Relaxed crystal structures

YNiGa3Ge (I4mm), relaxed in r2SCAN:
{"group": "I4mm", "cell": {"a": 4.171, "c": 23.908}, "sites": [["Y", "2a", 0, 0, 0], ["Y", "2a", 0, 0, 0.2978], ["Ni", "2a", 0, 0, 0.1437], ["Ni", "2a", 0, 0, 0.8612], ["Ga", "4b", 0, 0.5, 0.0898], ["Ga", "4b", 0, 0.5, 0.1977], ["Ga", "4b", 0, 0.5, 0.4034], ["Ge", "2a", 0, 0, 0.4947], ["Ge", "2a", 0, 0, 0.7672]]}

SrNiGa2Ge (I4mm), relaxed in r2SCAN:
{"group": "I4mm", "cell": {"a": 4.257, "c": 10.481}, "sites": [["Sr", "2a", 0, 0, 0], ["Ga", "4b", 0, 0.5, 0.2444], ["Ge", "2a", 0, 0, 0.4096], ["Ni", "2a", 0, 0, 0.6363]]}

NaNiGa2Ge (I4mm), relaxed in r2SCAN:
{"group": "I4mm", "cell": {"a": 4.077, "c": 10.521}, "sites": [["Na", "2a", 0, 0, 0], ["Ga", "4b", 0, 0.5, 0.2383], ["Ge", "2a", 0, 0, 0.4], ["Ni", "2a", 0, 0, 0.6195]]}

Ni3Ga3Bi (P-3m1), relaxed in r2SCAN:
{"group": "P-3m1", "cell": {"a": 4.042, "c": 15.54}, "sites": [["Ga", "2d", "1/3", "2/3", 0.0455], ["Ni", "2d", "2/3", "1/3", 0.1094], ["Ga", "2c", 0, 0, 0.1484], ["Ni", "2d", "1/3", "2/3", 0.2062], ["Ga", "2d", "2/3", "1/3", 0.2687], ["Ni", "2c", 0, 0, 0.3048], ["Bi", "2d", "1/3", "2/3", 0.3962]]}

Ni3Ga3Pb (P-3m1), relaxed in r2SCAN:
{"group": "P-3m1", "cell": {"a": 4.019, "c": 15.663}, "sites": [["Ga", "2d", "1/3", "2/3", 0.0452], ["Ni", "2d", "2/3", "1/3", 0.1089], ["Ga", "2c", 0, 0, 0.1478], ["Ni", "2d", "1/3", "2/3", 0.2048], ["Ga", "2d", "2/3", "1/3", 0.2697], ["Ni", "2c", 0, 0, 0.3002], ["Pb", "2d", "1/3", "2/3", 0.4032]]}

Ni3InGa3 (P-3m1), relaxed in r2SCAN:
{"group": "P-3m1", "cell": {"a": 4.024, "c": 14.495}, "sites": [["Ga", "2d", "1/3", "2/3", 0.0491], ["Ni", "2d", "2/3", "1/3", 0.1175], ["Ga", "2c", 0, 0, 0.1577], ["Ni", "2d", "1/3", "2/3", 0.2213], ["Ga", "2d", "2/3", "1/3", 0.2912], ["Ni", "2c", 0, 0, 0.3219], ["In", "2d", "1/3", "2/3", 0.4246]]}

Ni3Ga3Sn (P-3m1), relaxed in r2SCAN:
{"group": "P-3m1", "cell": {"a": 4.016, "c": 14.915}, "sites": [["Ga", "2d", "1/3", "2/3", 0.0478], ["Ni", "2d", "2/3", "1/3", 0.1139], ["Ga", "2c", 0, 0, 0.1568], ["Ni", "2d", "1/3", "2/3", 0.2154], ["Ga", "2d", "2/3", "1/3", 0.2824], ["Ni", "2c", 0, 0, 0.3191], ["Sn", "2d", "1/3", "2/3", 0.4124]]}

Ni3Ga3Ge (R-3m), relaxed in r2SCAN:
{"group": "R-3m", "cell": {"a": 4.048, "c": 39.297}, "sites": [["Ga", "6c", 0, 0, 0.0602], ["Ni", "6c", 0, 0, 0.1269], ["Ge", "6c", 0, 0, 0.1879], ["Ni", "6c", 0, 0, 0.2522], ["Ga", "6c", 0, 0, 0.3153], ["Ni", "6c", 0, 0, 0.3764], ["Ga", "6c", 0, 0, 0.4384]]}

CoNi2Ga3Ge (R-3m), relaxed in r2SCAN:
{"group": "R-3m", "cell": {"a": 4.057, "c": 38.927}, "sites": [["Ga", "6c", 0, 0, 0.0598], ["Ni", "6c", 0, 0, 0.1256], ["Ge", "6c", 0, 0, 0.1869], ["Co", "6c", 0, 0, 0.2494], ["Ga", "6c", 0, 0, 0.3147], ["Ni", "6c", 0, 0, 0.3763], ["Ga", "6c", 0, 0, 0.4382]]}

CaYNiGa3 (Pmmn), relaxed in r2SCAN:
{"group": "Pmmn", "origin": 1, "cell": {"a": 4.105, "b": 4.167, "c": 14.276}, "sites": [["Ca", "2a", 0, 0, 0.4146], ["Y", "2b", 0, 0.5, 0.1652], ["Ni", "2b", 0, 0.5, 0.9136], ["Ga", "2a", 0, 0, -0.001], ["Ga", "2b", 0, 0.5, 0.7518], ["Ga", "2a", 0, 0, 0.6508]]}

Ca2YNiGa3 (Imm2), relaxed in PBEsol:
{"group": "Imm2", "cell": {"a": 3.786, "b": 4.234, "c": 18.973}, "sites": [["Y", "2a", 0, 0, 0], ["Ni", "2a", 0, 0, 0.5604], ["Ga", "2a", 0, 0, 0.436], ["Ga", "2b", 0, 0.5, 0.6249], ["Ga", "2b", 0, 0.5, 0.3591], ["Ca", "2b", 0, 0.5, 0.1774], ["Ca", "2b", 0, 0.5, 0.8047]]}

CaYNiGa3 (I-4m2), relaxed in r2SCAN:
{"group": "I-4m2", "cell": {"a": 4.159, "c": 28.306}, "sites": [["Ca", "4e", 0, 0, 0.2069], ["Y", "4f", 0, 0.5, 0.083], ["Ni", "4f", 0, 0.5, 0.9577], ["Ga", "2a", 0, 0, 0], ["Ga", "2b", 0, 0, 0.5], ["Ga", "4f", 0, 0.5, 0.8764], ["Ga", "4e", 0, 0, 0.3257]]}

CaYNiGa3 (I-4m2), relaxed in PBEsol:
{"group": "I-4m2", "cell": {"a": 4.111, "c": 28.315}, "sites": [["Ca", "4e", 0, 0, 0.2075], ["Y", "4f", 0, 0.5, 0.0827], ["Ni", "4f", 0, 0.5, 0.9568], ["Ga", "2a", 0, 0, 0], ["Ga", "2b", 0, 0, 0.5], ["Ga", "4f", 0, 0.5, 0.8759], ["Ga", "4e", 0, 0, 0.325]]}

SrYNiGa3 (I-4m2), relaxed in r2SCAN:
{"group": "I-4m2", "cell": {"a": 4.215, "c": 29.616}, "sites": [["Sr", "4e", 0, 0, 0.2021], ["Y", "4f", 0, 0.5, 0.0782], ["Ni", "4f", 0, 0.5, 0.961], ["Ga", "2a", 0, 0, 0], ["Ga", "2b", 0, 0, 0.5], ["Ga", "4f", 0, 0.5, 0.8834], ["Ga", "4e", 0, 0, 0.3362]]}

NaYNiGa3 (I-4m2), relaxed in r2SCAN:
{"group": "I-4m2", "cell": {"a": 4.092, "c": 28.846}, "sites": [["Na", "4e", 0, 0, 0.2131], ["Y", "4f", 0, 0.5, 0.0821], ["Ni", "4f", 0, 0.5, 0.9557], ["Ga", "2a", 0, 0, 0], ["Ga", "2b", 0, 0, 0.5], ["Ga", "4f", 0, 0.5, 0.8754], ["Ga", "4e", 0, 0, 0.3255]]}

CaScNiGa3 (I-4m2), relaxed in r2SCAN:
{"group": "I-4m2", "cell": {"a": 4.072, "c": 28.109}, "sites": [["Ca", "4e", 0, 0, 0.2061], ["Sc", "4f", 0, 0.5, 0.0808], ["Ni", "4f", 0, 0.5, 0.9575], ["Ga", "2a", 0, 0, 0], ["Ga", "2b", 0, 0, 0.5], ["Ga", "4f", 0, 0.5, 0.8778], ["Ga", "4e", 0, 0, 0.3277]]}

CaYNiGa2Si (I-4m2), relaxed in r2SCAN:
{"group": "I-4m2", "cell": {"a": 4.102, "c": 28.142}, "sites": [["Ca", "4e", 0, 0, 0.2061], ["Y", "4f", 0, 0.5, 0.0844], ["Ni", "4f", 0, 0.5, 0.9546], ["Ga", "2a", 0, 0, 0], ["Ga", "2b", 0, 0, 0.5], ["Si", "4f", 0, 0.5, 0.8766], ["Ga", "4e", 0, 0, 0.3255]]}

CaYNiGa3 (Cm), relaxed in r2SCAN:
{"group": "Im", "cell": {"a": 7.138, "b": 4.301, "c": 7.573, "beta": 88.99}, "sites": [["Ca", "2a", 0.25, 0, 0.538], ["Y", "2a", 0.754, 0, 0.4481], ["Ni", "2a", 0.0625, 0, 0.1563], ["Ga", "2a", 0.4292, 0, 0.1597], ["Ga", "2a", 0.5546, 0, 0.8134], ["Ga", "2a", 0.9634, 0, 0.8477]]}

CaYNiGa3 (P-4m2), relaxed in r2SCAN:
{"group": "P-4m2", "cell": {"a": 4.113, "c": 14.446}, "sites": [["Ca", "2g", 0, 0.5, 0.5852], ["Y", "2f", 0.5, 0.5, 0.1694], ["Ni", "2e", 0, 0, 0.0879], ["Ga", "2g", 0, 0.5, 0.0003], ["Ga", "2e", 0, 0, 0.249], ["Ga", "2g", 0, 0.5, 0.3496]]}

CaYNiGa3 (P-4m2), relaxed in PBEsol:
{"group": "P-4m2", "cell": {"a": 4.075, "c": 14.38}, "sites": [["Ca", "2g", 0, 0.5, 0.5842], ["Y", "2f", 0.5, 0.5, 0.169], ["Ni", "2e", 0, 0, 0.0885], ["Ga", "2g", 0, 0.5, 0.0004], ["Ga", "2e", 0, 0, 0.2492], ["Ga", "2g", 0, 0.5, 0.3508]]}
